Relaxed structures: amorphous Ti80Bi20 oxide

A learned potential made each cell by melting and quenching, and DFT then relaxed it at 0 K.

A cell of the glass, with its volume free (Bi6O63Ti27), relaxed in r2SCAN+rVV10:
96
Lattice="10.4927 0 0 0 10.4927 0 0 0 10.4927" pbc="T T T"
Ti 3.39 4.09 0.248
O 1.651 4.894 0.335
Bi 10.013 4.48 0.42
O 3.728 6.019 0.5
O 4.89 8.656 0.634
Ti 6.613 5.518 0.746
O 4.626 1.093 0.799
Bi 6.631 1.955 0.818
O 8.035 7.313 0.758
O 5.475 4.045 1.033
Ti 2.312 1.504 1.242
Ti 2.015 6.476 1.342
O 0.717 10.454 1.336
Ti 9.778 1.229 1.497
O 0.666 2.414 1.496
O 1.975 8.316 1.468
O 8.063 0.048 1.63
O 0.013 6.493 1.592
O 3.262 3.105 1.803
O 8.089 5.201 1.981
O 8.584 2.633 2.109
O 5.681 6.406 2.136
Ti 8.896 6.954 2.425
Ti 5.456 8.179 2.389
O 6.156 2.172 3.004
O 2.522 5.886 2.987
O 10.266 4.344 3.138
O 7.278 8.063 3.092
O 5.862 10.035 3.085
O 2.428 1.013 3.193
Ti 8.078 9.781 3.224
O 9.663 8.524 3.262
Bi 1.235 9.549 3.271
O 9.82 0.528 3.432
Bi 4.78 3.897 3.369
Ti 8.464 3.897 3.44
O 4.101 8.082 3.636
Ti 1.015 4.96 4.239
Ti 5.817 0.818 4.301
O 2.266 3.611 4.253
O 6.855 4.532 4.258
O 8.919 6.311 4.365
O 1.175 6.914 4.687
Ti 3.081 7.005 4.681
O 7.631 0.428 4.767
O 4.437 2.025 4.805
Ti 2.536 1.951 4.855
O 8.811 2.867 4.967
Ti 9.456 1.27 5.135
Ti 9.904 7.786 5.423
O 0.727 1.623 5.466
O 3.856 5.578 5.467
O 0.248 9.441 5.517
Bi 7.066 6.251 5.561
O 0.231 4.661 5.846
O 8.269 8.376 5.883
O 5.336 10.074 5.977
O 2.657 0.299 6.067
O 3.063 8.08 6.289
O 2.966 3.119 6.779
Ti 0.964 0.029 6.888
Ti 3.914 9.739 6.994
O 9.469 0.559 7.067
O 8.349 5.317 7.083
O 0.141 7.217 7.09
O 5.77 4.503 7.162
Ti 3.929 4.73 7.259
Bi 7.375 9.966 7.414
Ti 10.423 5.293 7.517
O 1.774 5.448 7.781
Ti 2.074 7.295 7.819
O 7.884 2.434 7.873
Ti 7.338 4.129 8.105
O 3.911 6.436 8.084
O 1.655 9.314 8.079
O 1.07 1.463 8.155
O 4.04 0.804 8.277
Ti 2.866 2.186 8.37
Ti 9.658 1.974 8.471
O 7.768 8.199 8.475
O 10.156 3.716 8.587
O 4.487 8.846 8.572
O 4.004 3.773 8.957
O 9.833 6.119 9.335
O 6.421 0.176 9.507
O 6.027 6.428 9.723
Ti 4.465 7.238 9.712
O 2.188 7.525 9.67
Ti 8.949 7.689 9.69
O 7.543 4.325 9.913
O 10.14 9.029 9.907
Ti 4.755 10.304 9.989
O 9.334 1.488 10.147
O 2.336 2.558 10.132
Ti 1.433 9.191 10.29
O 2.658 0.031 10.387

A cell of the glass, with its volume free (Bi8O66Ti27), relaxed in r2SCAN+rVV10:
101
Lattice="10.7522 0 0 0 10.7522 0 0 0 10.7522" pbc="T T T"
Ti 8.389 6.062 0.031
O 9.504 4.705 0.531
O 5.342 1.721 0.616
O 2.203 1.384 0.67
Ti 5.865 3.566 0.708
O 8.002 0.656 0.764
Ti 6.161 10.675 0.862
O 7.068 5.097 1.213
O 1.366 4.105 1.334
Bi 3.214 5.518 1.328
Bi 2.449 9.267 1.27
O 8.53 7.162 1.516
O 4.299 10.53 1.516
Ti 3.769 1.541 1.712
Ti 0.784 2.348 1.767
O 6.456 9.071 1.835
O 4.223 3.525 1.9
Ti 6.625 7.234 1.874
O 10.595 0.65 1.995
Ti 8.543 4.161 2.207
O 0.228 8.755 2.192
O 7.15 2.879 2.322
O 9.783 2.796 2.449
O 2.801 7.571 2.486
Ti 8.669 1.057 2.578
O 5.177 6.466 2.691
O 6.651 0.464 2.996
O 2.176 2.354 3.037
O 2.141 10.424 3.218
Ti 0.224 10.088 3.37
O 8.993 10.262 3.484
O 4.383 1.554 3.6
O 8.742 5.152 3.643
O 3.066 5.264 3.663
Bi 9.508 7.356 3.762
O 7.235 7.721 3.786
Ti 3.601 3.596 3.896
Ti 6.473 9.431 3.873
Ti 6.24 2.058 4.015
Ti 3.896 7.295 3.974
O 4.767 8.908 4.004
O 5.433 3.785 4.285
O 8.199 1.962 4.422
Ti 2.613 0.928 4.586
O 0.22 8.919 4.894
O 0.819 0.774 5.118
O 0.325 6.311 5.09
Bi 6.68 5.376 5.275
O 2.853 2.817 5.455
O 2.741 7.544 5.504
O 4.926 6.557 5.568
O 6.752 10.044 5.627
O 3.53 0.187 5.861
O 6.185 1.795 5.856
Ti 0.99 7.779 6.053
O 8.658 8.1 6.057
Ti 8.088 1.596 6.257
O 9.348 0.176 6.366
Bi 10.388 4.71 6.546
O 8.534 5.658 6.669
Ti 0.414 0.286 6.874
Ti 8.031 9.505 6.91
O 6.091 4.376 7.124
O 2.999 4.987 7.09
Ti 3.777 6.635 7.057
O 8.941 2.852 7.216
O 1.326 9.526 7.202
Bi 5.067 0.477 7.343
Ti 2.818 3.168 7.355
O 10.558 7.014 7.434
O 1.372 1.802 7.527
O 4.27 8.788 7.759
O 7.438 0.706 7.932
O 4.266 2.441 7.934
Ti 8.608 7.118 7.912
O 2.17 7.271 7.992
O 6.994 8.168 8.01
O 9.24 9.123 8.328
O 4.982 6.422 8.472
O 10.667 4.934 8.745
Ti 2.719 9.091 8.684
Ti 6.038 4.812 8.803
O 10.691 0.443 9.045
O 7.641 5.754 9.034
Ti 0.704 6.886 9.136
O 2.752 0.103 9.176
O 2.056 3.308 9.31
Bi 8.538 1.957 9.366
Ti 5.474 8.165 9.387
Ti 1.484 1.465 9.51
O 6.871 3.3 9.838
O 9.567 7.179 9.786
O 1.032 8.616 9.876
O 6.002 9.915 10.002
O 3.732 8.338 10.175
Ti 0.698 4.211 10.264
Bi 9.843 9.486 10.313
O 4.839 4.609 10.397
O 1.566 5.934 10.41
O 0.082 2.439 10.612
O 6.375 7.269 10.729

A cell of the glass, with its volume free (Bi8O68Ti28), relaxed in r2SCAN+rVV10:
104
Lattice="10.8733 0 0 0 10.8733 0 0 0 10.8733" pbc="T T T"
O 1.751 10.566 0.02
O 0.325 2.048 0.113
O 2.837 2.204 0.139
O 7.162 9.98 0.063
O 1.865 7.544 0.492
O 7.709 4.948 0.563
O 10.232 6.442 0.596
Ti 3.865 7.558 0.586
Ti 9.394 1.64 0.735
Ti 3.062 3.859 0.844
O 5.698 7.193 0.814
O 7.585 1.519 1.069
Ti 8.389 6.43 1.173
Bi 0.388 9.271 1.159
Bi 3.863 0.141 1.33
Ti 1.208 6.086 1.343
O 9.604 10.784 1.496
O 3.301 5.898 1.662
O 3.717 8.806 1.934
Ti 7.76 10.244 1.893
O 9.752 2.967 2.127
O 7.86 8.414 2.065
O 5.914 10.655 2.209
O 1.401 4.301 2.282
O 3.93 3.431 2.433
Bi 7.462 3.524 2.615
O 8.759 5.785 2.953
O 0.585 6.924 2.953
O 1.37 10.245 2.98
O 6.03 5.202 3.145
Ti 4.277 5.23 3.203
Ti 0.336 3.236 3.312
O 7.842 0.22 3.668
O 1.895 2.066 3.676
O 3.946 0.474 3.808
O 5.684 2.243 3.918
Ti 5.89 0.298 4.032
Ti 10.161 6.414 4.076
Bi 6.837 7.458 4.12
O 10.451 1.648 4.175
Ti 3.8 2.352 4.175
Bi 3.393 8.968 4.202
Ti 0.967 0.426 4.333
O 4.181 6.798 4.281
O 9.016 7.884 4.419
O 5.508 9.306 4.434
O 10.722 4.591 4.527
O 8.103 3.166 4.747
O 3.738 4.411 4.835
O 10.222 10.136 5.086
Bi 8.79 1.079 5.442
O 1.961 10.654 5.797
O 6.546 0.471 5.854
O 7.159 5.778 5.921
O 10.691 7.019 5.892
O 3.91 2.059 5.994
Ti 3.492 5.995 5.985
O 2.638 7.675 5.999
Ti 9.54 8.744 6.052
O 1.328 2.733 6.242
Bi 6.655 3.687 6.205
O 7.267 8.349 6.191
Bi 0.013 4.314 6.78
O 1.842 5.529 6.777
O 4.659 9.512 7.135
Ti 6.444 9.992 7.105
O 4.719 6.588 7.234
Ti 1.197 7.434 7.17
O 0.212 9.089 7.245
Ti 2.802 2.589 7.287
O 8.664 10.021 7.302
Ti 7.174 6.871 7.442
O 8.309 3.545 7.557
Ti 1.758 10.348 7.568
O 3.85 4.047 7.862
O 8.898 7.21 7.871
O 2.744 0.988 8.321
O 2.442 8.804 8.297
Ti 4.263 8.253 8.417
O 6.562 0.187 8.495
O 0.396 0.384 8.562
O 6.312 8.22 8.597
O 1.046 3.123 8.744
O 6.589 5.426 8.701
O 0.674 6.835 8.79
Ti 9.703 10.3 8.836
Ti 4.711 5.133 9.056
O 9.774 5.072 9.216
Ti 7.912 4.029 9.339
Ti 9.9 6.988 9.505
O 6.657 2.807 9.564
O 3.832 6.654 9.587
O 8.927 0.638 9.851
O 10.189 8.911 9.937
Ti 1.629 1.252 9.97
Ti 6.715 1.014 10.124
Ti 0.068 3.803 10.058
O 4.523 8.935 10.215
O 9.164 3.086 10.349
O 8.094 7.356 10.391
Ti 6.51 8.359 10.505
O 5.068 0.841 10.615
O 4.447 4.324 10.634
O 1.486 4.763 10.813
